Relaxed structures: amorphous Si10Te90 oxide

A learned potential made each cell by melting and quenching, and DFT then relaxed it at 0 K.

A cell of the glass, with its volume free (O66Si3Te30), relaxed in r2SCAN+rVV10:
99
Lattice="11.5189 0 0 0 11.5189 0 0 0 11.5189" pbc="T T T"
O 2.619 0.352 0.096
O 4.409 2.622 0.077
O 4.921 5.183 0.282
O 4.291 8.246 0.424
Te 2.205 6.055 0.53
O 7.922 6.393 0.472
Te 1.038 1.315 0.673
Te 9.206 7.969 0.707
O 7.559 0.434 0.789
O 8.026 3.676 0.932
O 2.403 4.277 1.294
Si 8.17 5.194 1.549
Te 4.243 3.654 1.667
Te 5.269 7.199 1.66
Te 6.64 10.619 1.651
O 10.899 8.957 1.869
O 10.674 3.082 2.004
O 9.716 5.601 2.048
O 0.973 6.612 2.028
O 5.076 0.064 2.2
O 0.718 11.51 2.162
O 8.227 8.35 2.297
O 3.399 1.957 2.361
O 3.724 6.414 2.375
O 7.18 5.144 2.828
Te 11.144 4.632 2.873
O 5.197 8.635 2.998
Te 0.666 8.299 3.05
O 5.905 2.594 3.408
O 7.513 10.742 3.366
Te 4.277 1.063 3.851
Te 0.853 0.652 3.982
Te 7.56 3.186 3.97
O 2.753 11.434 4.023
O 10.185 0.789 4.07
Te 8.82 9.472 4.051
O 11.119 7.407 4.257
O 10.042 4.509 4.535
O 3.174 2.646 4.731
Te 4.223 8.169 4.666
O 0.5 10.408 4.684
O 5.432 6.671 4.835
O 7.654 8.408 5.068
Te 7.339 6.305 5.233
O 7.859 1.772 5.424
O 6.898 4.282 5.398
O 5.075 9.69 5.429
O 8.589 10.663 5.654
Te 9.489 0.79 5.817
Te 3.727 3.979 5.947
O 0.923 0.814 6.34
O 2.069 4.707 6.289
Te 10.783 5.03 6.286
O 3.142 7.582 6.453
Te 1.22 10.551 6.747
O 10.659 3.256 6.802
O 9.112 5.701 6.873
O 6.697 6.645 7.028
O 4.753 0.199 7.119
O 10.911 10.097 7.121
Te 6.034 10.267 7.07
O 3.653 2.656 7.356
O 4.194 5.451 7.936
O 4.983 9.019 7.945
Si 4.683 1.584 7.992
Te 2.666 6.613 7.983
O 8.224 0.517 8.09
O 6.126 2.26 8.125
Te 8.039 2.467 8.248
Te 10.518 8.481 8.272
O 8.595 9.309 8.496
O 0.962 8.569 8.623
Te 0.395 2.636 8.691
Te 7.59 6.263 8.696
O 1.275 11.246 8.742
O 7.366 4.458 8.822
O 0.128 4.599 8.841
O 10.164 2.155 9.244
O 3.956 1.326 9.418
O 6.451 10.705 9.424
O 3.373 7.747 9.457
O 5.885 6.393 9.68
O 10.39 6.772 9.717
Te 8.316 10.75 9.747
Te 4.748 4.719 9.866
O 10.652 9.573 9.903
Te 4.938 8.74 9.981
O 2.918 5.129 10.142
O 7.795 2.3 10.17
Si 10.985 5.349 10.153
Te 1.03 10.034 10.172
O 3.857 10.289 10.205
O 0.942 2.582 10.513
O 9.74 4.411 10.69
O 0.075 0.065 11.137
Te 4.423 0.579 11.083
O 8.086 9.145 11.231
Te 9.271 2.682 11.365
O 0.5 5.428 11.39

A cell of the glass, with its volume free (O68Si4Te30), relaxed in r2SCAN+rVV10:
102
Lattice="11.6138 0 0 0 11.6138 0 0 0 11.6138" pbc="T T T"
Si 5.088 8.177 0.041
Si 1.994 8.257 0.105
O 11.14 10.643 0.39
O 2.603 9.946 0.521
O 1.107 1.91 0.711
Te 1.162 5.032 0.66
Te 9.99 2.524 1.016
O 8.072 5.732 0.973
O 9.199 0.849 1.33
O 10.042 8.317 1.311
Te 9.54 10.428 1.3
O 5.354 8.775 1.542
O 1.283 8.322 1.633
O 11.297 5.852 1.855
O 3.916 3.158 2.121
Te 4.308 4.986 2.08
O 2.382 5.488 2.123
Te 1.858 10.591 2.128
O 3.189 0.331 2.173
O 8.747 3.379 2.174
O 6.193 4.144 2.631
Te 11.225 7.609 2.588
Te 7.766 5.15 2.773
Te 6.218 1.24 2.94
O 11.105 2.278 2.928
O 6.524 6.759 2.922
Te 6.726 8.687 2.912
O 6.664 11.08 3.071
Te 2.842 1.97 3.413
O 10.604 10.5 3.463
O 2.751 9.726 3.635
O 9.404 6.981 3.71
Te 3.488 7.963 3.932
O 4.601 1.354 4.046
O 4.192 5.399 3.993
O 5.425 8.927 4.21
O 7.2 1.984 4.369
Te 10.45 3.225 4.383
O 1.7 7.277 4.486
O 3.153 3.271 4.986
O 2 0.897 5.103
O 7.84 8.416 5.159
O 9.703 1.632 5.257
Te 10.434 10.712 5.283
O 0.416 3.249 5.387
Te 4.785 4.281 5.503
O 11.152 6.089 5.524
O 8.562 10.917 5.523
Te 9.494 7.194 5.565
O 10.584 8.762 5.608
O 3.695 8.208 5.796
Te 1.378 5.873 5.96
O 5.779 6.075 5.979
Te 8.001 1.822 6.253
O 8.251 3.665 6.286
Te 7.132 9.595 6.45
Te 1.812 2.069 6.583
Te 1.971 9.202 6.776
O 3.687 5.014 6.864
O 1.551 7.347 7.228
O 0.14 1.326 7.298
O 4.612 1.946 7.529
Te 4.884 6.815 7.497
Te 4.308 0.115 7.585
O 2.434 0.388 7.641
O 6.42 8.106 7.559
O 8.602 9.446 7.706
O 0.849 4.996 7.829
O 0.372 9.615 7.921
O 9.203 1.31 7.991
O 3.26 9.522 8.038
Te 7.8 5.272 8.178
O 9.832 5.28 8.193
Te 10.67 2.35 8.529
O 5.806 5.602 8.671
O 7.585 3.512 8.852
Te 11.393 5.931 9.096
O 7.053 10.835 9.189
O 1.901 2.751 9.486
O 4.408 11.533 9.511
Te 8.116 9.166 9.648
O 10.084 8.898 9.737
Te 11.6 10.07 9.729
O 11.252 1.37 10.02
Te 3.689 3.4 9.952
O 8.072 5.999 9.99
O 6.399 1.656 10.283
O 1.2 8.789 10.347
Si 7.324 2.956 10.391
O 11.426 4.639 10.422
O 5.581 9.272 10.578
Te 5.904 11.339 10.658
Te 1.684 1.213 10.76
O 8.78 2.762 11.028
O 3.615 1.912 11.118
O 6.483 4.182 11.136
O 3.089 4.669 11.182
Si 7.103 5.702 11.272
O 8.369 10.286 11.265
O 1.294 6.679 11.379
O 5.961 6.817 11.437
O 3.544 7.733 11.533

A cell of the glass, with its volume free (O66Si3Te30), relaxed in r2SCAN+rVV10:
99
Lattice="11.5362 0 0 0 11.5362 0 0 0 11.5362" pbc="T T T"
O 7.559 2.515 0.272
O 0.369 9.468 0.315
O 1.108 6.829 0.431
O 10.763 3.064 0.55
O 2.895 8.718 0.477
Te 11.475 5.22 0.812
O 9.747 10.848 0.872
Te 3.063 0.116 0.957
O 1.573 4.28 0.979
Te 3.41 5.409 0.978
Te 6.077 7.724 1.001
O 7.598 9.353 1.102
Te 7.092 4.192 1.178
O 10.055 7.778 1.18
Te 7.959 11.162 1.371
O 5.23 6.056 1.574
Te 1.392 8.305 1.617
O 7.543 6.806 1.779
O 4.857 10.901 1.784
O 8.789 4.227 1.935
O 3.318 1.721 1.956
Te 10.006 2.554 2.214
O 0.107 1.244 2.28
O 2.047 10.789 2.267
O 3.684 4.332 2.523
O 6.274 3.359 2.664
O 2.859 6.896 2.68
Te 9.009 7.931 2.797
O 0.253 6.267 2.854
O 11.054 3.7 3.215
O 5.702 8.528 3.152
Te 2.516 2.965 3.278
O 9.018 10.947 3.331
Te 4.952 10.219 3.559
Te 0.352 0.029 3.706
O 9.316 6.288 3.731
O 10.7 8.679 3.657
O 6.416 11.201 4.118
O 8.053 2.025 4.284
Si 2.752 6.477 4.264
Te 11.135 5.52 4.429
Te 6.077 2.565 4.514
Te 6.104 6.165 4.538
O 1.644 1.063 4.57
O 3.842 2.762 4.569
O 1.754 5.24 4.674
O 10.451 1.031 4.795
O 4.241 6.009 4.843
Te 8.643 0.311 4.91
O 2.388 7.813 5.146
O 6.407 4.326 5.275
Si 10.644 8.503 5.262
O 11.337 7.117 5.705
O 9.028 8.337 5.659
O 11.149 9.907 5.897
O 6.406 7.1 6.079
Te 3.722 8.801 6.28
O 6.469 2.026 6.623
O 2.482 10.14 6.606
Te 2.833 0.906 6.777
O 5.149 10.274 7.075
Te 8.027 8.759 7.232
O 2.49 2.741 7.349
O 9.146 2.822 7.32
Te 10.936 2.109 7.4
O 10.155 0.288 7.531
O 1.11 0.527 7.525
Te 2.218 4.774 7.588
O 0.357 4.384 7.712
Te 7.216 3.192 7.883
Te 11.347 10.334 7.858
O 3.639 7.904 7.954
O 9.604 9.323 8.144
O 7.995 7.192 8.277
O 3.835 0.678 8.436
O 1.385 6.549 8.443
O 5.351 3.565 8.844
Te 11.108 6.191 8.859
Te 5.192 10.814 8.85
Te 6.025 7.029 9.145
O 7.514 1.848 9.198
O 6.202 8.912 9.158
O 11.186 2.18 9.305
O 2.876 4.597 9.358
O 3.716 10.016 9.83
O 11.146 7.82 9.925
Te 2.826 8.309 9.929
O 11.019 10.862 9.879
Te 3.944 2.942 9.96
O 11.344 5.06 10.349
O 4.311 7.235 10.365
O 5.301 1.529 10.734
Si 6.907 1.513 10.686
O 6.866 6.796 10.823
Te 11.169 1.044 10.888
O 7.493 0.031 11.002
Te 10.19 9.109 11.139
O 1.468 0.953 11.177
O 4.467 4.01 11.479

A cell of the glass, with its volume free (O66Si3Te30), relaxed in r2SCAN+rVV10:
99
Lattice="11.556 0 0 0 11.556 0 0 0 11.556" pbc="T T T"
O 10.687 7.577 0.025
Te 9.318 0.215 0.117
Te 5.528 1.458 0.12
O 1.816 7.509 0.103
O 8.328 6.121 0.167
Te 3.828 7.431 0.477
O 4.937 11.151 0.503
O 7.325 1.236 0.57
O 0.63 5.21 0.838
O 2.505 1.372 1.014
O 5.31 8.57 1.067
Te 0.373 7.105 1.288
O 1.492 10.732 1.344
Te 11.154 3.64 1.403
O 7.634 3.943 1.825
Te 5.664 10.346 2.109
O 5.514 5.781 2.189
Te 7.224 7.17 2.318
O 3.118 7.537 2.357
O 10.207 4.839 2.514
Te 5.248 3.988 2.622
O 8.495 8.711 2.578
Te 2.052 0.479 2.704
O 9.64 2.252 2.8
O 0.113 0.595 2.919
O 5.085 0.565 2.979
O 2.115 2.558 3.123
O 4.105 9.838 3.097
O 9.197 11.126 3.362
Te 8.467 4.129 3.505
O 8.129 6.079 3.609
Si 3.346 8.504 3.657
O 3.851 4.477 3.843
O 6.231 7.894 3.772
O 10.782 8.776 3.792
Te 10.251 1.042 4.116
O 6.449 3.827 4.088
O 1.904 9.144 4.106
Te 8.988 9.441 4.299
O 0.934 6.694 4.497
O 6.619 10.524 4.565
Te 2.442 3.384 4.798
Te 5.658 0.495 4.877
O 3.997 7.803 5.012
Te 5.535 6.608 5.238
Te 0.471 8.409 5.213
O 0.815 2.062 5.371
O 8.191 2.17 5.513
O 3.664 2.265 5.608
Te 11.352 5.416 5.656
O 10.431 10.44 5.679
O 4.148 11.182 5.844
O 10.334 6.963 5.857
O 6.819 7.386 6.418
Te 6.923 2.766 6.696
O 7.485 4.759 6.755
Si 0.701 1.587 6.92
O 1.206 5.792 6.945
O 4.462 5.929 6.956
O 10.227 4.539 7.122
O 1.808 0.419 7.216
O 6.229 0.732 7.157
O 10.794 0.947 7.192
Si 10.183 10.995 7.2
O 8.595 11.105 7.423
Te 3.699 0.567 7.512
Te 8.079 6.279 7.722
O 0.762 2.866 7.904
O 2.224 8.166 8.245
O 11.006 10.094 8.247
O 7.888 2.263 8.296
Te 4.917 5.114 8.61
O 11.192 7.302 8.621
O 3.658 10.554 8.562
Te 10.571 3.538 8.712
O 3.097 4.162 8.675
Te 4.024 8.578 8.732
Te 7.412 0.365 8.76
Te 1.247 6.359 8.782
O 6.688 6.348 8.985
O 8.904 4.832 9.326
O 6.511 9.322 9.358
O 0.139 4.778 9.545
O 9.191 8.689 9.53
O 4.132 6.511 9.582
O 5.665 1.364 9.831
O 9.132 0.831 9.923
Te 11.09 8.991 9.852
O 2.747 1.657 10.008
Te 2.667 3.504 10.442
Te 7.609 8.663 10.65
O 3.686 8.846 10.605
O 4.366 3.903 11.076
Te 8.118 4.438 11.12
O 10.643 10.455 11.149
Te 1.534 0.285 11.201
O 0.1 1.459 11.35
O 9.861 3.593 11.543
O 7.967 10.331 11.554

A cell of the glass, with its volume free (O68Si4Te30), relaxed in r2SCAN+rVV10:
102
Lattice="11.5835 0 0 0 11.5835 0 0 0 11.5835" pbc="T T T"
O 5.131 1.469 0.007
O 1.607 10.056 0.213
O 9.6 0.78 0.331
O 7.162 3.534 0.287
Te 6.57 10.28 0.407
Te 8.155 5.071 0.518
Te 4.756 6.667 0.483
O 0.316 7.609 0.469
Te 10.052 8.683 0.825
O 8.046 9.252 0.862
Te 11.567 4.576 1.126
O 3.042 7.697 1.05
O 7.085 0.255 1.269
O 10.054 3.297 1.347
O 4.457 3.289 1.645
Te 6.043 2.014 1.665
O 1.291 3.468 1.739
Te 10.444 1.503 1.837
O 5.587 7.774 1.834
O 9.616 7.319 2.087
Te 1.352 10.804 2.052
O 3.228 10.687 2.328
O 7.714 5.382 2.407
Te 2.08 7.285 2.687
O 3.652 5.689 2.786
O 1.033 9.095 2.817
O 5.005 0.858 2.942
O 8.89 1.537 2.903
O 10.934 5.067 3.122
O 10.245 10.62 3.119
Te 3.764 3.903 3.42
Si 4.335 11.077 3.481
O 5.413 9.811 3.635
O 1.246 0.526 3.69
Te 8.647 6.532 3.663
O 5.652 3.818 3.799
Te 5.338 7.84 3.785
O 7.501 8.038 3.781
O 3.332 8.204 3.752
O 11.426 2.621 4.22
Si 8.661 1.408 4.516
Te 10.558 9.455 4.519
O 7.542 0.242 4.746
Te 0.275 4.452 4.671
O 1.022 7.098 4.83
O 8.008 2.845 4.893
O 3.691 11.383 4.942
O 7.32 5.619 5.042
Te 0.338 0.975 5.294
O 3.675 4.882 5.325
O 9.96 0.938 5.361
O 0.19 10.524 5.478
Te 6.635 3.973 5.591
O 10.341 4.705 5.731
O 3.954 2.305 5.823
O 9.111 9.813 5.768
Te 7.286 10.34 5.897
O 4.882 7.955 6.106
Si 4.129 0.732 6.211
O 1.439 3.273 6.418
Te 1.761 7.683 6.44
O 5.656 0.248 6.575
Te 3.148 3.886 6.842
O 11.579 8.245 7.067
O 8.001 4.203 7.277
O 1.91 6.026 7.277
Te 9.373 5.474 7.428
O 3.345 0.429 7.578
O 7.675 10.976 7.693
Te 5.064 7.63 7.917
O 6.94 7.751 7.851
O 5.269 5.51 8.046
O 5.654 2.711 8.138
O 10.846 10.903 8.235
O 10.45 4.309 8.445
O 9.325 8.487 8.388
O 5.125 9.819 8.53
Te 6.015 11.453 8.646
Te 1.822 0.749 8.834
Te 11.092 9.118 8.827
O 1.927 10.285 9.058
Te 6.063 4.145 9.182
O 2.479 2.622 9.317
O 8.451 5.994 9.258
Te 0.63 4.628 9.356
O 0.045 6.461 9.623
Te 8.025 7.798 9.655
Te 10.132 0.377 9.986
O 2.152 7.984 10.023
O 7.166 10.781 10.24
O 3.108 0.528 10.311
O 0.331 0.779 10.428
O 4.499 3.934 10.375
Te 2.963 9.654 10.547
O 10.08 10.145 10.52
O 4.944 7.885 10.696
O 11.416 3.721 10.802
Si 1.125 6.981 10.811
O 1.814 5.513 11.039
O 9.547 7.557 10.986
Te 3.43 2.472 11.09
O 6.839 6.268 11.475

A cell of the glass, with its volume free (O66Si3Te30), relaxed in r2SCAN+rVV10:
99
Lattice="11.4857 0 0 0 11.4857 0 0 0 11.4857" pbc="T T T"
Si 0.531 0.255 0.046
O 10.611 1.15 0.03
Te 0.164 3.713 0.019
O 3.994 6.041 0.248
Te 8.82 6.095 0.444
Te 8.758 0.742 0.453
O 9.69 8.093 0.49
Te 4.02 10.509 0.517
O 7.758 4.405 0.779
O 6.348 7.305 1.049
Te 2.393 6.307 1.138
Te 5.907 3.904 1.28
O 1.38 0.41 1.403
Te 10.801 9.144 1.526
O 11.413 3.584 1.831
O 6.695 2.28 1.875
O 4.215 2.502 1.9
O 9.885 10.795 1.876
O 5.443 11.291 1.875
O 9.576 5.864 2.109
O 3.962 8.215 2.155
O 2.9 4.77 2.404
Te 1.952 1.89 2.819
Te 5.844 7.821 2.926
Te 5.181 1.298 2.981
Te 9.313 3.871 2.985
O 3.25 0.584 3.332
Te 2.39 8.916 3.341
O 7.212 6.489 3.368
O 9.544 8.771 3.362
O 4.936 6.298 3.685
Te 8.683 10.375 3.792
O 1.984 7.178 3.885
O 7.625 4.135 3.971
O 0.685 1.136 4.064
O 9.605 2.12 4.057
O 5.157 4.021 4.144
Te 3.336 4.739 4.249
Si 6.386 5.265 4.215
O 10.343 4.736 4.294
O 2.651 2.979 4.438
O 3.623 9.439 4.662
O 10.14 11.118 4.714
Si 10.699 1.177 4.759
O 0.939 9.351 4.845
Te 11.332 7.787 5.242
O 7.981 9.632 5.435
O 5.754 8.085 5.585
O 6.476 5.497 5.853
Te 6.127 10.215 6
Te 2.58 10.73 6.068
Te 9.511 4.651 6.203
O 9.604 6.518 6.185
O 10.823 1.534 6.343
O 11.409 4.423 6.574
O 0.917 7.031 6.634
O 10.548 8.91 6.653
O 7.003 0.33 6.759
O 4.234 11.337 6.759
Te 6.477 7.064 6.995
Te 2.867 7.168 6.979
O 2.694 9.163 7.21
Te 6.132 2.011 7.27
O 2.538 4.917 7.347
O 1.323 11.317 7.601
O 7.956 2.398 7.746
O 6.383 9.352 7.67
O 1.276 2.445 7.914
O 4.863 6.766 7.905
Te 11.418 1.032 8.107
Te 9.602 8.043 8.111
Te 0.957 4.338 8.155
O 8.978 4.987 8.159
O 5.916 3.889 8.353
O 9.114 9.874 8.783
O 5.454 1.242 8.858
O 10.361 2.891 8.944
O 2.471 7.225 8.861
O 11.026 7.649 9.189
Te 3.458 1.056 9.349
Te 8.574 3.434 9.274
O 3.333 2.909 9.59
Te 4.728 4.541 9.636
Te 7.401 10.219 9.596
Te 1.565 8.788 9.708
O 7.211 8.323 10.006
O 1.312 0.811 10.217
O 3.174 9.797 10.24
O 8.274 1.408 10.253
O 6.224 5.865 10.251
Te 5.507 7.587 10.785
O 5.527 3.371 10.983
O 10.2 4.911 11.044
O 4.171 0.719 11.099
O 1.588 7.821 11.318
O 5.602 9.766 11.346
O 8.379 10.47 11.305
O 1.588 4.981 11.435
O 0.081 10.157 11.39
